Relaxed structures: P3121 GeO2(10-10) on P-3m1 Ba5Nb4O15(0001)

2 cells of GeO2(10-10) on 2 of Ba5Nb4O15(0001), with [0001] along [11-20]; the film is strained by +2.5% and +1.7% in the plane and −1.2% along its normal. The learned potential PET-MAD placed the film on the substrate, for up to three pairs of terminations. DFT then relaxed up to 6 Å on each side of the interface, with the rest of the substrate held and the rest of the film rigid, and the same atoms of each slab alone.

The strained slab of P3121 GeO2(10-10) alone (30 Ge and 60 O atoms), relaxed in r2SCAN+rVV10:
90
Lattice="5.789 0 0 0 10.0268 0 0 0 33.6" pbc="T T F"
O 1.934 2.707 6.867
O 1.898 7.65 6.867
O 4.408 1.266 7.935
O 4.409 6.281 7.939
Ge 2.858 2.102 8.054
Ge 2.85 7.099 8.057
O 0.395 4.14 8.791
O 0.391 9.152 8.788
Ge 4.719 0.023 9.099
O 3.326 3.862 9.147
Ge 4.722 5.038 9.102
O 3.319 8.877 9.134
O 2.24 1.309 9.593
O 2.248 6.32 9.608
Ge 1.767 4.647 9.739
Ge 1.764 9.662 9.733
O 5.185 0.768 10.616
O 5.192 5.782 10.618
O 1.566 9.021 11.35
O 1.565 4.002 11.353
O 4.235 3.129 11.941
O 4.234 8.142 11.939
Ge 4.732 1.47 12.134
Ge 4.733 6.484 12.134
Ge 2.831 3.99 12.551
Ge 2.831 9.003 12.551
O 3.375 0.616 12.81
O 3.375 5.63 12.81
O 0.385 1.347 13.124
O 0.385 6.36 13.124
O 2.301 3.352 14.09
O 2.301 8.366 14.09
Ge 0.887 2.38 14.438
Ge 0.887 7.394 14.438
O 5.258 3.356 14.785
O 5.258 8.369 14.785
O 1.411 1.36 15.749
O 1.411 6.373 15.749
O 4.181 0.606 16.069
O 4.181 5.62 16.069
Ge 4.738 3.986 16.334
Ge 4.738 8.999 16.334
Ge 2.831 1.483 16.765
Ge 2.831 6.496 16.765
O 3.375 3.123 17.024
O 3.375 8.136 17.024
O 0.385 3.854 17.339
O 0.385 8.867 17.339
O 2.301 0.845 18.305
O 2.301 5.859 18.305
Ge 0.887 4.887 18.653
Ge 0.887 9.9 18.653
O 5.258 0.849 18.999
O 5.258 5.863 18.999
O 1.411 3.867 19.964
O 1.411 8.88 19.964
O 4.181 3.113 20.283
O 4.181 8.127 20.283
Ge 4.738 1.479 20.549
Ge 4.738 6.493 20.549
Ge 2.831 3.99 20.98
Ge 2.831 9.003 20.98
O 3.375 0.616 21.239
O 3.375 5.63 21.239
O 0.385 1.347 21.553
O 0.385 6.36 21.553
O 2.292 3.353 22.514
O 2.292 8.367 22.514
Ge 0.839 2.446 22.839
Ge 0.839 7.46 22.839
O 5.215 3.487 23.014
O 5.215 8.501 23.014
O 1.224 1.617 24.307
O 1.224 6.63 24.307
O 4.081 0.754 24.366
O 4.081 5.767 24.366
Ge 4.744 4.161 24.542
Ge 4.744 9.175 24.542
O 3.503 3.306 25.42
O 3.503 8.319 25.42
O 0.423 4.259 25.53
O 0.423 9.272 25.53
Ge 0.867 0.908 25.862
Ge 3.756 1.647 25.86
Ge 0.867 5.921 25.862
Ge 3.756 6.66 25.86
O 2.366 1.064 26.747
O 5.281 1.565 26.749
O 2.366 6.078 26.747
O 5.281 6.579 26.749

The interface (20 Ba, 30 Ge, 16 Nb and 120 O atoms), relaxed in r2SCAN+rVV10:
186
Lattice="5.789 0 0 0 10.0268 0 0 0 57.6" pbc="T T F"
Ba 0.001 3.347 7.038
Ba 2.896 8.36 7.038
O 1.411 0.825 7.294
O 4.366 0.81 7.297
O 2.9 3.378 7.298
O 1.471 5.823 7.297
O 4.306 5.839 7.294
O 0.005 8.391 7.298
Nb 0 0.001 8.112
Nb 2.894 5.015 8.112
Ba 2.894 1.672 9.354
Ba 5.788 6.685 9.354
O 5.787 1.716 9.607
O 1.411 4.155 9.608
O 4.381 4.158 9.606
O 2.893 6.729 9.607
O 1.487 9.171 9.606
O 4.305 9.168 9.608
Nb 0 3.344 10.652
Nb 2.895 8.357 10.652
Ba 0 0 11.884
O 2.894 0 11.884
O 1.447 2.507 11.884
O 4.342 2.507 11.884
O 0 5.013 11.884
Ba 2.894 5.013 11.884
O 1.447 7.52 11.884
O 4.342 7.52 11.884
Nb 2.894 1.671 13.122
Nb 0 6.685 13.122
O 1.469 0.848 14.146
O 4.32 0.848 14.146
O 2.894 3.317 14.146
O 1.426 5.861 14.146
O 4.363 5.861 14.146
O 0 8.331 14.146
Ba 0 3.342 14.34
Ba 2.894 8.356 14.34
Nb 0 0 15.617
Nb 2.894 5.013 15.617
O 0 1.647 16.445
O 1.468 4.19 16.445
O 4.321 4.19 16.445
O 2.894 6.66 16.445
O 1.426 9.204 16.445
O 4.363 9.204 16.445
Ba 2.894 1.671 16.922
Ba 0 6.685 16.922
Ba 0 3.342 18.598
Ba 2.894 8.356 18.598
O 1.426 0.823 19.076
O 4.363 0.823 19.076
O 2.894 3.367 19.076
O 1.468 5.837 19.076
O 4.321 5.837 19.076
O 0 8.38 19.076
Nb 0 0 19.903
Nb 2.894 5.013 19.903
Ba 2.894 1.671 21.18
Ba 0 6.685 21.18
O 0 1.696 21.375
O 1.426 4.165 21.375
O 4.363 4.165 21.375
O 2.894 6.709 21.375
O 1.469 9.179 21.375
O 4.32 9.179 21.375
Nb 0 3.342 22.398
Nb 2.894 8.356 22.398
Ba 0 0 23.637
O 2.894 0 23.637
O 1.447 2.507 23.637
O 4.342 2.507 23.637
O 0 5.013 23.637
Ba 2.894 5.013 23.637
O 1.447 7.52 23.637
O 4.342 7.52 23.637
Nb 2.906 1.688 24.87
Nb 0.011 6.726 24.876
O 4.355 5.828 25.826
O 1.433 0.815 25.911
O 2.91 3.299 25.861
O 1.445 5.952 25.909
O 5.664 8.348 25.88
O 4.294 0.856 25.98
Ba 0.084 3.396 26.115
Ba 2.89 8.398 26.163
Nb 3.054 5.118 27.325
Nb 0.028 0.108 27.363
O 4.397 4.178 28.135
O 1.607 4.258 28.073
O 1.188 9.002 28.099
O 3.101 6.7 28.236
O 0.272 1.643 28.27
O 4.175 9.566 28.51
Ba 2.967 2.028 28.812
Ba 0.333 6.491 28.855
Ge 4.044 9.025 30.206
O 2.321 8.681 30.527
O 5.284 7.986 30.689
O 4.806 3.277 30.834
O 2.014 3.898 30.781
O 4.212 0.503 31.213
Ge 0.606 3.248 31.655
Ge 3.513 4.135 31.696
O 4.1 5.777 31.751
O 0.965 1.575 31.877
O 1.23 6.548 32.047
Ge 1.683 8.262 32.09
Ge 5.417 0.564 32.481
Ge 5.564 5.917 32.762
O 0.469 9.158 32.996
O 0.225 4.226 33.058
O 3.124 8.415 33.129
O 3.027 3.488 33.23
O 4.843 1.347 33.945
O 5.034 6.533 34.281
Ge 3.578 2.424 34.494
Ge 3.563 7.47 34.514
O 2.141 1.512 34.876
O 2.163 6.48 34.862
O 4.098 3.465 35.815
O 4.098 8.478 35.815
O 1.079 4.218 36.134
O 1.079 9.232 36.134
Ge 1.637 0.839 36.4
Ge 1.637 5.852 36.4
Ge 5.519 3.342 36.831
Ge 5.519 8.355 36.831
O 0.274 1.702 37.09
O 0.274 6.715 37.09
O 3.072 0.971 37.404
O 3.072 5.985 37.404
O 4.989 3.979 38.37
O 4.989 8.993 38.37
Ge 3.574 4.951 38.718
Ge 3.574 9.965 38.718
O 2.156 3.976 39.065
O 2.156 8.989 39.065
O 4.098 0.958 40.029
O 4.098 5.972 40.029
O 1.079 1.712 40.349
O 1.079 6.725 40.349
Ge 1.637 3.345 40.614
Ge 1.637 8.359 40.614
Ge 5.519 0.835 41.045
Ge 5.519 5.848 41.045
O 0.274 4.208 41.304
O 0.274 9.222 41.304
O 3.072 3.478 41.619
O 3.072 8.491 41.619
O 4.989 1.473 42.585
O 4.989 6.486 42.585
Ge 3.574 2.445 42.933
Ge 3.574 7.458 42.933
O 2.156 1.469 43.279
O 2.156 6.482 43.279
O 4.098 3.465 44.244
O 4.098 8.478 44.244
O 1.079 4.218 44.563
O 1.079 9.232 44.563
Ge 1.637 0.839 44.828
Ge 1.637 5.852 44.828
Ge 5.524 3.345 45.244
Ge 5.524 8.358 45.244
O 0.263 1.71 45.474
O 0.263 6.723 45.474
O 2.908 0.803 46.026
O 2.908 5.816 46.026
O 5.054 4.073 46.739
O 5.054 9.086 46.739
Ge 2.736 0.102 47.619
Ge 2.736 5.115 47.619
O 2.228 3.44 47.733
O 2.228 8.453 47.733
O 1.189 0.883 48.3
Ge 5.55 4.737 48.283
O 1.189 5.896 48.3
Ge 5.55 9.75 48.283
O 4.076 0.595 48.635
O 4.076 5.608 48.635
Ge 1.644 2.644 49.279
Ge 1.644 7.657 49.279
O 0.083 3.45 49.41
O 0.083 8.464 49.41
O 2.636 2.193 50.493
O 2.636 7.206 50.493

The strained slab of P3121 GeO2(10-10) alone (30 Ge and 60 O atoms), relaxed in r2SCAN+rVV10:
90
Lattice="5.789 0 0 0 10.0268 0 0 0 33.6" pbc="T T F"
O 5.008 3.249 6.866
O 2.134 3.745 6.866
O 5.008 8.265 6.866
O 2.132 8.762 6.866
Ge 3.633 3.905 7.749
Ge 3.632 8.919 7.749
Ge 0.744 3.165 7.756
Ge 0.743 8.18 7.755
O 4.072 0.556 8.083
O 4.073 5.568 8.081
O 0.993 1.505 8.196
O 0.992 6.519 8.193
Ge 5.54 0.65 9.072
Ge 5.54 5.664 9.07
O 0.42 4.061 9.249
O 0.419 9.073 9.249
O 3.277 3.199 9.306
O 3.274 8.21 9.305
O 5.069 1.324 10.599
O 5.07 6.338 10.598
Ge 3.666 2.376 10.776
Ge 3.666 7.389 10.776
O 2.204 1.485 11.108
O 2.204 6.498 11.108
O 4.129 3.476 12.057
O 4.129 8.489 12.057
O 1.109 4.229 12.376
O 1.109 9.243 12.376
Ge 1.667 0.85 12.642
Ge 1.667 5.863 12.642
Ge 5.549 3.353 13.073
Ge 5.549 8.366 13.073
O 0.304 1.713 13.332
O 0.304 6.726 13.332
O 3.103 0.982 13.646
O 3.103 5.995 13.646
O 5.019 3.99 14.612
O 5.019 9.004 14.612
Ge 3.604 4.962 14.96
Ge 3.604 9.976 14.96
O 2.186 3.986 15.307
O 2.186 9 15.307
O 4.129 0.969 16.271
O 4.129 5.982 16.271
O 1.109 1.722 16.591
O 1.109 6.736 16.591
Ge 1.667 3.356 16.856
Ge 1.667 8.37 16.856
Ge 5.549 0.846 17.287
Ge 5.549 5.859 17.287
O 0.304 4.219 17.546
O 0.304 9.233 17.546
O 3.103 3.489 17.86
O 3.103 8.502 17.86
O 5.019 1.483 18.826
O 5.019 6.497 18.826
Ge 3.604 2.455 19.174
Ge 3.604 7.469 19.174
O 2.186 1.48 19.521
O 2.186 6.493 19.521
O 4.129 3.476 20.485
O 4.129 8.489 20.485
O 1.109 4.229 20.805
O 1.109 9.243 20.805
Ge 1.667 0.85 21.07
Ge 1.667 5.863 21.07
Ge 5.554 3.356 21.486
Ge 5.554 8.369 21.486
O 0.294 1.72 21.715
O 0.294 6.734 21.715
O 2.938 0.814 22.268
O 2.938 5.827 22.268
O 5.085 4.084 22.981
O 5.085 9.097 22.981
Ge 2.766 0.113 23.861
Ge 2.766 5.126 23.861
O 2.258 3.451 23.975
O 2.258 8.464 23.975
O 1.219 0.893 24.542
Ge 5.58 4.748 24.524
O 1.219 5.907 24.542
Ge 5.58 9.761 24.524
O 4.106 0.606 24.877
O 4.106 5.619 24.877
Ge 1.674 2.655 25.521
Ge 1.674 7.668 25.521
O 0.113 3.461 25.652
O 0.113 8.475 25.652
O 2.666 2.204 26.734
O 2.666 7.217 26.734
